Relaxed surfaces of ZrNi3 (P63/mmc)

Miller indices refer to the conventional cell with roughly a = 5.3 Å, c = 4.3 Å. A slab's termination, or an adsorbate's site, needn't be the most stable one. Unless it was free, the lattice is the bulk crystal's, which may come from another functional.

A (0001) slab (18 Ni and 6 Zr atoms), relaxed in r2SCAN:
24
Lattice="5.2691 0 0 -2.6346 4.5632 0 0 0 25.6669" pbc="T T F"
Zr 2.635 1.521 7.544
Ni 0 1.539 7.578
Ni -1.302 3.794 7.578
Ni 1.302 3.794 7.578
Ni 1.237 0.714 9.629
Ni 4.032 0.714 9.629
Ni 2.635 3.135 9.629
Zr 0 3.042 9.665
Ni 0 1.413 11.777
Zr 2.635 1.521 11.752
Ni -1.411 3.857 11.777
Ni 1.411 3.857 11.777
Ni 1.224 0.706 13.89
Ni 4.046 0.706 13.89
Zr 0 3.042 13.915
Ni 2.635 3.15 13.89
Ni 0 1.428 16.038
Zr 2.635 1.521 16.002
Ni -1.398 3.849 16.038
Ni 1.398 3.849 16.038
Ni 1.333 0.769 18.089
Ni 3.936 0.769 18.089
Zr 0 3.042 18.123
Ni 2.635 3.024 18.089

A (10-10) slab (18 Ni and 6 Zr atoms), relaxed in r2SCAN:
24
Lattice="4.2668 0 0 0 5.2691 0 0 0 27.1685" pbc="T T F"
Zr 1.067 2.635 7.575
Ni 1.067 0 7.747
Ni 3.2 1.204 8.293
Ni 3.2 4.065 8.293
Ni 1.067 1.254 9.764
Ni 1.067 4.015 9.764
Ni 3.2 0 10.469
Zr 3.2 2.635 10.497
Zr 1.067 0 12.088
Ni 1.067 2.635 12.165
Ni 3.2 1.416 12.873
Ni 3.2 3.853 12.873
Ni 1.067 1.416 14.295
Ni 1.067 3.853 14.295
Ni 3.2 2.635 15.004
Zr 3.2 0 15.08
Ni 1.067 0 16.699
Zr 1.067 2.635 16.672
Ni 3.2 1.254 17.404
Ni 3.2 4.015 17.404
Ni 1.067 1.204 18.876
Ni 1.067 4.065 18.876
Ni 3.2 0 19.422
Zr 3.2 2.635 19.593

A (20-21) slab (36 Ni and 12 Zr atoms), relaxed in r2SCAN:
48
Lattice="5.2691 0 0 2.6346 9.6769 0 0 0 25.5804" pbc="T T F"
Zr 5.269 0.543 7.65
Ni 2.635 0.624 7.692
Ni 3.853 5.364 7.721
Ni 6.686 5.364 7.721
Ni 1.405 2.804 7.887
Ni 3.864 2.804 7.887
Zr 5.269 7.599 7.887
Ni 2.635 7.547 8.1
Ni 2.635 4.33 9.544
Zr 5.269 4.256 9.583
Ni 3.878 9.078 9.611
Ni 6.66 9.078 9.611
Zr 2.635 1.72 9.936
Ni 3.888 6.544 9.91
Ni 6.65 6.544 9.91
Ni 5.269 1.577 10.027
Ni 2.635 8.079 11.498
Zr 5.269 8.025 11.625
Ni 1.221 3.159 11.668
Ni 4.048 3.159 11.668
Ni 1.226 0.604 11.902
Ni 4.043 0.604 11.902
Zr 2.635 5.427 11.963
Ni 5.269 5.379 12.041
Ni 5.269 2.146 13.539
Zr 2.635 2.098 13.617
Ni 4.043 6.921 13.678
Ni 6.495 6.921 13.678
Ni 1.221 4.367 13.913
Ni 4.048 4.367 13.913
Zr 2.635 9.177 13.955
Ni 5.269 9.123 14.082
Zr 2.635 5.805 15.644
Ni 5.269 5.949 15.553
Ni 1.381 0.981 15.67
Ni 3.888 0.981 15.67
Ni 2.635 3.195 16.037
Zr 5.269 3.269 15.997
Ni 4.025 8.124 15.969
Ni 6.513 8.124 15.969
Ni 5.269 9.655 17.48
Ni 1.405 4.721 17.694
Ni 3.864 4.721 17.694
Zr 2.635 9.603 17.693
Ni 1.417 2.161 17.859
Ni 3.853 2.161 17.859
Ni 2.635 6.901 17.889
Zr 5.269 6.982 17.93

A (10-11) slab (24 Ni and 8 Zr atoms), relaxed in r2SCAN:
32
Lattice="5.2691 0 0 2.6346 6.2472 0 0 0 26.8752" pbc="T T F"
Ni 3.86 6.122 7.682
Ni 6.678 6.122 7.682
Zr 2.635 1.943 8.482
Ni 5.269 1.722 8.692
Zr 5.269 4.369 8.949
Ni 2.635 4.479 9.049
Ni 1.283 0.202 10.076
Ni 3.986 0.202 10.076
Ni 1.245 2.728 10.597
Ni 4.024 2.728 10.597
Ni 5.269 4.69 11.646
Zr 2.635 4.765 11.65
Ni 5.269 1.171 12.039
Zr 2.635 1.089 12.159
Ni 4.056 3.136 13.134
Ni 6.482 3.136 13.134
Ni 4.056 5.606 13.741
Ni 6.482 5.606 13.741
Zr 5.269 1.406 14.716
Ni 2.635 1.324 14.836
Zr 2.635 3.977 15.225
Ni 5.269 4.052 15.229
Ni 4.024 6.014 16.279
Ni 6.514 6.014 16.279
Ni 1.351 2.293 16.8
Ni 3.918 2.293 16.8
Ni 2.635 4.264 17.827
Zr 5.269 4.374 17.926
Ni 2.635 0.773 18.183
Zr 5.269 0.552 18.394
Ni 1.409 2.62 19.194
Ni 3.86 2.62 19.194
